Relaxed surfaces of Hf9W4S (P63/mmc)

Miller indices refer to the conventional cell with roughly a = 8.7 Å, c = 8.6 Å. A slab's termination, or an adsorbate's site, needn't be the most stable one. Unless it was free, the lattice is the bulk crystal's, which may come from another functional.

A (10-10) slab (36 Hf, 4 S and 16 W atoms), relaxed in r2SCAN:
56
Lattice="8.5523 0 0 0 8.6778 0 0 0 29.3602" pbc="T T F"
Hf 2.138 1.723 7.756
Hf 2.138 6.955 7.756
Hf 0.539 4.339 8.008
Hf 3.737 4.339 8.008
S 6.414 0 8.749
W 6.414 4.339 9.306
Hf 4.74 1.818 9.408
Hf 8.089 1.818 9.408
Hf 4.74 6.86 9.408
Hf 8.089 6.86 9.408
Hf 2.138 0 10.241
W 2.138 2.909 10.155
W 2.138 5.769 10.155
W 4.311 4.339 10.934
W 8.518 4.339 10.934
Hf 6.414 0 11.548
W 6.414 2.886 11.769
W 6.414 5.792 11.769
Hf 0.426 1.781 12.397
Hf 3.85 1.781 12.397
Hf 0.426 6.897 12.397
Hf 3.85 6.897 12.397
W 2.138 4.339 12.586
S 2.138 0 13.401
Hf 4.719 4.339 13.874
Hf 8.11 4.339 13.874
Hf 6.414 1.591 14.344
Hf 6.414 7.087 14.344
Hf 2.138 2.748 15.016
Hf 2.138 5.93 15.016
Hf 0.443 0 15.487
Hf 3.834 0 15.487
S 6.414 4.339 15.959
W 6.414 0 16.775
Hf 4.702 2.558 16.963
Hf 8.126 2.558 16.963
Hf 4.702 6.12 16.963
Hf 8.126 6.12 16.963
W 2.138 1.453 17.591
W 2.138 7.225 17.591
Hf 2.138 4.339 17.812
W 0.035 0 18.426
W 4.242 0 18.426
Hf 6.414 4.339 19.119
W 6.414 1.43 19.205
W 6.414 7.248 19.205
Hf 0.463 2.521 19.952
Hf 3.813 2.521 19.952
Hf 0.463 6.157 19.952
Hf 3.813 6.157 19.952
W 2.138 0 20.054
S 2.138 4.339 20.612
Hf 4.816 0 21.352
Hf 8.013 0 21.352
Hf 6.414 2.616 21.605
Hf 6.414 6.062 21.605

A (11-20) slab (54 Hf, 6 S and 24 W atoms), relaxed in r2SCAN:
84
Lattice="8.5523 0 0 0 15.0305 0 0 0 28.7688" pbc="T T F"
Hf 4.844 6.084 7.605
Hf 7.984 6.084 7.605
Hf 0.568 8.947 7.605
Hf 3.708 8.947 7.605
Hf 6.414 3.66 8.574
W 2.138 6.681 8.645
W 6.414 8.35 8.645
Hf 2.138 11.371 8.574
Hf 0.47 4.551 9.96
Hf 3.806 4.551 9.96
Hf 4.746 10.479 9.96
Hf 8.083 10.479 9.96
W 6.414 5.853 10.121
W 0 7.515 10.069
W 4.276 7.515 10.069
W 2.138 9.177 10.121
Hf 6.414 0.668 10.246
S 2.138 2.605 10.24
S 6.414 12.426 10.24
Hf 2.138 14.362 10.246
W 2.138 6.669 11.484
W 6.414 8.362 11.484
Hf 6.414 3.4 11.596
Hf 2.138 11.63 11.596
Hf 0.427 1.476 11.811
Hf 3.849 1.476 11.811
Hf 4.704 13.554 11.811
Hf 8.125 13.554 11.811
Hf 4.7 6.024 12.591
Hf 8.128 6.024 12.591
Hf 0.424 9.006 12.591
Hf 3.852 9.006 12.591
Hf 2.138 4.052 12.74
Hf 6.414 10.978 12.74
W 6.414 0.828 12.944
W 2.138 14.203 12.944
W 0 0 14.384
W 4.276 0 14.384
W 2.138 1.651 14.384
Hf 4.711 2.955 14.384
Hf 8.118 2.955 14.384
S 6.414 5.027 14.384
Hf 2.138 6.842 14.384
Hf 6.414 8.189 14.384
S 2.138 10.003 14.384
Hf 0.434 12.076 14.384
Hf 3.842 12.076 14.384
W 6.414 13.379 14.384
W 6.414 0.828 15.825
W 2.138 14.203 15.825
Hf 2.138 4.052 16.029
Hf 6.414 10.978 16.029
Hf 4.7 6.024 16.178
Hf 8.128 6.024 16.178
Hf 0.424 9.006 16.178
Hf 3.852 9.006 16.178
Hf 0.427 1.476 16.958
Hf 3.849 1.476 16.958
Hf 4.704 13.554 16.958
Hf 8.125 13.554 16.958
Hf 6.414 3.4 17.172
Hf 2.138 11.63 17.172
W 2.138 6.669 17.285
W 6.414 8.362 17.285
Hf 6.414 0.668 18.522
S 2.138 2.605 18.529
S 6.414 12.426 18.529
Hf 2.138 14.362 18.522
W 6.414 5.853 18.647
W 2.138 9.177 18.647
W 0 7.515 18.7
W 4.276 7.515 18.7
Hf 0.47 4.551 18.809
Hf 3.806 4.551 18.809
Hf 4.746 10.479 18.809
Hf 8.083 10.479 18.809
W 2.138 6.681 20.124
W 6.414 8.35 20.124
Hf 6.414 3.66 20.195
Hf 2.138 11.371 20.195
Hf 4.844 6.084 21.164
Hf 7.984 6.084 21.164
Hf 0.568 8.947 21.164
Hf 3.708 8.947 21.164

A (21-30) slab (72 Hf, 8 S and 32 W atoms), relaxed in r2SCAN:
112
Lattice="8.5523 0 0 0 22.9594 0 0 0 29.0762" pbc="T T F"
Hf 0.571 17.322 7.637
Hf 3.705 17.322 7.637
Hf 2.138 19.889 8.138
Hf 4.845 14.509 8.174
Hf 7.984 14.509 8.174
W 6.414 16.932 8.77
W 2.138 15.291 9.078
Hf 2.138 0.228 9.246
Hf 6.414 12.307 9.584
S 6.414 21.209 9.633
Hf 4.746 19.268 9.67
Hf 8.082 19.268 9.67
W 2.138 18.025 10.058
Hf 0.54 2.602 10.333
Hf 3.736 2.602 10.333
W 0 16.379 10.322
W 4.276 16.379 10.322
W 6.414 14.756 10.687
Hf 0.467 13.448 10.775
Hf 3.809 13.448 10.775
Hf 4.734 22.717 10.839
Hf 8.095 22.717 10.839
Hf 2.138 5.157 10.96
Hf 2.138 20.739 11.035
S 2.138 11.597 11.418
W 6.414 2.181 11.554
W 6.414 17.483 11.55
Hf 6.414 9.656 11.797
W 2.138 0.552 11.909
W 2.138 15.818 11.863
Hf 2.138 8.336 12.053
Hf 6.414 20.303 12.282
S 6.414 6.517 12.361
Hf 4.746 4.549 12.461
Hf 8.082 4.549 12.461
Hf 0.426 18.323 12.511
Hf 3.85 18.323 12.511
Hf 6.414 12.613 12.599
W 2.138 3.249 12.833
W 4.315 1.655 13.094
W 8.513 1.655 13.094
Hf 4.703 15.393 13.078
Hf 8.126 15.393 13.078
Hf 0.434 10.764 13.171
Hf 3.843 10.764 13.171
W 6.414 0.014 13.42
Hf 2.138 13.485 13.594
Hf 4.692 7.862 13.738
Hf 8.136 7.862 13.738
Hf 0.428 21.714 13.66
Hf 3.848 21.714 13.66
Hf 2.138 5.926 13.94
S 2.138 19.686 14.035
W 6.414 2.763 14.36
W 6.414 10.353 14.406
Hf 6.414 17.868 14.413
W 2.138 1.127 14.67
W 2.138 8.716 14.716
Hf 2.138 16.571 14.663
S 6.414 14.753 15.041
Hf 6.414 5.553 15.136
Hf 0.416 3.618 15.338
Hf 3.86 3.618 15.338
Hf 4.704 12.725 15.416
Hf 8.124 12.725 15.416
Hf 6.414 20.954 15.483
W 2.138 11.466 15.656
Hf 4.71 0.716 15.906
Hf 8.119 0.716 15.906
W 0.039 9.824 15.982
W 4.237 9.824 15.982
Hf 0.427 19.046 15.998
Hf 3.849 19.046 15.998
W 6.414 8.231 16.243
Hf 2.138 21.826 16.477
Hf 0.47 6.931 16.615
Hf 3.806 6.931 16.615
Hf 4.702 16.116 16.565
Hf 8.126 16.116 16.565
S 2.138 4.963 16.715
Hf 2.138 14.136 16.794
Hf 6.414 3.143 17.023
W 6.414 10.928 17.167
W 6.414 18.621 17.214
Hf 2.138 1.823 17.279
W 2.138 9.298 17.522
W 2.138 16.956 17.526
S 6.414 22.842 17.659
Hf 6.414 13.7 18.041
Hf 6.414 6.323 18.116
Hf 0.458 11.722 18.237
Hf 3.818 11.722 18.237
Hf 4.743 20.991 18.301
Hf 8.085 20.991 18.301
W 2.138 19.683 18.389
Hf 4.816 8.877 18.743
Hf 8.012 8.877 18.743
W 0 18.06 18.754
W 4.276 18.06 18.754
W 6.414 16.414 19.018
S 2.138 13.23 19.444
Hf 0.47 15.171 19.406
Hf 3.806 15.171 19.406
Hf 2.138 22.132 19.492
Hf 6.414 11.252 19.83
W 6.414 19.149 19.998
W 2.138 17.507 20.307
Hf 6.414 14.55 20.938
Hf 0.569 19.93 20.903
Hf 3.708 19.93 20.903
Hf 4.848 17.117 21.439
Hf 7.981 17.117 21.439

A (20-21) slab (54 Hf, 6 S and 24 W atoms), relaxed in r2SCAN with the first 38 atoms held:
84
Lattice="8.6778 0 0 4.3389 18.6828 0 0 0 27.5474" pbc="T T F"
Hf 6.132 15.472 11.536
Hf 11.223 15.472 11.536
W 4.339 0.892 11.734
Hf 1.793 4.994 11.931
Hf 6.884 4.994 11.931
Hf 4.339 9.5 12.305
Hf 5.928 12.326 12.287
Hf 11.428 12.326 12.287
W 8.678 16.949 12.393
Hf 8.678 14.074 12.527
Hf 6.132 18.58 12.902
Hf 11.223 18.58 12.902
Hf 8.678 2.58 13.207
S 4.339 16.61 13.167
W 2.901 2.516 13.354
W 5.776 2.516 13.354
W 4.339 4.807 13.454
W 2.901 7.098 13.554
W 5.776 7.098 13.554
Hf 8.678 7.034 13.7
S 8.678 11.687 13.74
Hf 6.884 9.717 14.006
Hf 10.471 9.717 14.006
Hf 4.339 14.223 14.38
W 4.339 11.347 14.514
Hf 4.339 0.113 14.602
Hf 7.089 15.971 14.621
Hf 10.267 15.971 14.621
Hf 1.793 4.62 14.977
Hf 6.884 4.62 14.977
W 4.339 8.722 15.174
Hf 6.884 12.824 15.371
Hf 10.471 12.824 15.371
Hf 1.589 1.473 15.727
Hf 7.089 1.473 15.727
Hf 4.339 17.33 15.746
W 4.339 6.097 15.833
Hf 4.339 3.221 15.967
Hf 8.678 17.317 7.679
Hf 1.727 0.111 7.962
Hf 6.951 0.111 7.962
Hf 6.066 15.786 8.575
Hf 11.289 15.786 8.575
Hf 4.339 1.541 8.833
Hf 4.339 13.385 9.905
W 7.256 13.375 10.046
W 10.1 13.375 10.046
W 8.678 15.523 9.953
W 7.24 17.876 10.171
W 10.115 17.876 10.171
Hf 4.339 17.878 10.266
Hf 1.812 1.903 10.521
Hf 6.866 1.903 10.521
S 8.678 3.704 10.64
Hf 4.339 6.455 11.005
W 4.339 3.49 11.109
Hf 8.678 11.069 11.168
Hf 7.077 8.186 11.379
Hf 10.278 8.186 11.379
S 8.678 5.895 16.277
Hf 1.825 7.672 16.375
Hf 6.853 7.672 16.375
Hf 8.678 10.414 16.68
W 2.904 10.381 16.752
W 5.774 10.381 16.752
W 4.339 12.673 16.875
W 5.768 14.973 16.962
W 11.587 14.973 16.962
S 4.339 0.859 17.147
Hf 8.678 14.901 17.188
Hf 6.87 17.548 17.446
Hf 10.486 17.548 17.446
W 8.678 0.388 17.84
Hf 4.339 8.065 18.1
Hf 6.861 12.506 18.469
Hf 10.494 12.506 18.469
W 4.339 16.76 18.622
Hf 6.965 9.428 18.944
Hf 10.391 9.428 18.944
W 4.339 13.969 19.165
Hf 4.339 10.935 19.334
Hf 6.638 15.468 19.66
Hf 10.718 15.468 19.66
S 8.678 13.912 19.756
